Relaxed structures: I4/mmm In(101) on P-3m1 AgScSe2(10-10)

8 cells of In(101) on 3 of AgScSe2(10-10), with [010] along [0001]; the film is strained by +1.1% and −0.4% in the plane and −0.4% along its normal. The learned potential PET-MAD placed the film on the substrate, for up to three pairs of terminations. DFT then relaxed up to 6 Å on each side of the interface, with the rest of the substrate held and the rest of the film rigid, and the same atoms of each slab alone.

The interface (Ag21In40Sc21Se42), relaxed in r2SCAN+rVV10:
124
Lattice="0 6.591 0 -11.6552 0 0 0 0 50.4" pbc="T T F"
Se -9.712 1.601 7.437
Se -5.827 1.601 7.437
Se -1.942 1.601 7.437
Sc -7.771 2.927 8.62
Sc -3.886 2.927 8.62
Sc -0.001 2.927 8.62
Ag -7.774 6.527 8.677
Ag -3.889 6.527 8.677
Ag -0.004 6.527 8.677
Se -9.715 4.685 9.532
Se -5.83 4.685 9.532
Se -1.944 4.685 9.532
Se -7.77 1.694 10.916
Se -3.885 1.694 10.916
Se 0 1.694 10.916
Sc -9.713 3.292 11.916
Sc -5.828 3.292 11.916
Sc -1.943 3.292 11.916
Ag -9.715 6.482 11.855
Ag -5.83 6.482 11.855
Ag -1.945 6.482 11.855
Se -7.77 4.833 13.028
Se -3.885 4.833 13.028
Se 0 4.833 13.028
Se -9.713 1.758 14.15
Se -5.828 1.758 14.15
Se -1.942 1.758 14.15
Ag -7.77 0 15.271
Ag -3.885 0 15.271
Ag 0 0 15.271
Sc -7.77 3.295 15.271
Sc -3.885 3.295 15.271
Sc 0 3.295 15.271
Se -9.713 4.833 16.393
Se -5.828 4.833 16.393
Se -1.942 4.833 16.393
Se -7.77 1.758 17.514
Se -3.885 1.758 17.514
Se 0 1.758 17.514
Ag -9.713 0 18.636
Ag -5.828 0 18.636
Ag -1.942 0 18.636
Sc -9.713 3.295 18.636
Sc -5.828 3.295 18.636
Sc -1.942 3.295 18.636
Se -7.77 4.833 19.758
Se -3.885 4.833 19.758
Se 0 4.833 19.758
Se -9.713 1.758 20.879
Se -5.828 1.758 20.879
Se -1.942 1.758 20.879
Ag -7.77 0 22.001
Ag -3.885 0 22.001
Ag 0 0 22.001
Sc -7.77 3.295 22.001
Sc -3.885 3.295 22.001
Sc 0 3.295 22.001
Se -9.713 4.833 23.122
Se -5.828 4.833 23.122
Se -1.942 4.833 23.122
Se -7.77 1.758 24.244
Se -3.885 1.758 24.244
Se 0 1.758 24.244
Sc -9.715 3.314 25.336
Sc -5.841 3.311 25.324
Sc -1.934 3.294 25.341
Ag -5.846 0.022 25.375
Ag -1.915 0.028 25.395
Ag -9.721 0.039 25.499
Se -7.764 4.866 26.426
Se -0.012 4.86 26.436
Se -3.883 4.857 26.459
Se -9.724 1.787 27.64
Se -5.855 1.765 27.585
Se -1.9 1.757 27.615
Sc -3.863 3.31 28.591
Sc -7.796 3.389 28.551
Sc -0.003 3.405 28.576
Ag -3.768 0.038 28.764
Se -9.704 4.884 29.71
Se -5.837 4.795 29.773
Se -1.957 4.725 29.864
Ag -6.389 0.88 30.118
Ag -9.37 0.97 30.254
In -0.602 0.886 31.166
In -3.581 1.153 31.337
In -10.366 3.191 31.861
In -5.104 3.569 32.152
In -7.933 5.469 32.197
In -7.645 2.065 32.288
In -1.917 3.542 32.413
In -11.431 5.639 33.279
In -4.316 6.121 33.609
In -0.691 1.635 34.775
In -9.4 2.295 34.935
In -6.667 0.784 35.007
In -6.398 4.106 35.024
In -3.677 2.209 35.104
In -9.245 5.474 35.188
In -2.029 5.268 35.261
In -8.795 0.524 37.725
In -2.967 0.524 37.725
In -5.881 2.172 37.725
In -0.053 2.172 37.725
In -8.795 3.82 37.725
In -2.967 3.82 37.725
In -5.881 5.468 37.725
In -0.053 5.468 37.725
In -10.71 0.515 40.34
In -4.882 0.515 40.34
In -7.796 2.163 40.34
In -1.968 2.163 40.34
In -10.71 3.811 40.34
In -4.882 3.811 40.34
In -7.796 5.459 40.34
In -1.968 5.459 40.34
In -6.796 0.518 43.036
In -0.968 0.518 43.036
In -9.71 2.166 43.036
In -3.882 2.166 43.036
In -6.796 3.814 43.036
In -0.968 3.814 43.036
In -9.71 5.462 43.036
In -3.882 5.462 43.036

The strained slab of I4/mmm In(101) alone (In40), relaxed in r2SCAN+rVV10:
40
Lattice="0 6.591 0 -11.6552 0 0 0 0 24" pbc="T T F"
In -10.405 0.6 6.706
In -4.566 0.623 6.701
In -7.488 2.251 6.711
In -1.669 2.265 6.707
In -10.4 3.89 6.719
In -4.583 3.922 6.708
In -7.49 5.551 6.71
In -1.656 5.554 6.713
In -6.486 0.585 9.389
In -0.685 0.609 9.391
In -9.411 2.231 9.393
In -3.598 2.26 9.39
In -6.519 3.886 9.393
In -0.667 3.898 9.398
In -9.423 5.544 9.394
In -3.586 5.545 9.389
In -8.417 0.607 11.988
In -2.589 0.607 11.988
In -11.331 2.255 11.988
In -5.503 2.255 11.988
In -8.417 3.903 11.988
In -2.589 3.903 11.988
In -11.331 5.55 11.988
In -5.503 5.55 11.988
In -10.332 0.598 14.603
In -4.504 0.598 14.603
In -7.418 2.246 14.603
In -1.59 2.246 14.603
In -10.332 3.893 14.603
In -4.504 3.893 14.603
In -7.418 5.541 14.603
In -1.59 5.541 14.603
In -6.418 0.601 17.299
In -0.591 0.601 17.299
In -9.332 2.249 17.299
In -3.504 2.249 17.299
In -6.418 3.897 17.299
In -0.591 3.897 17.299
In -9.332 5.544 17.299
In -3.504 5.544 17.299
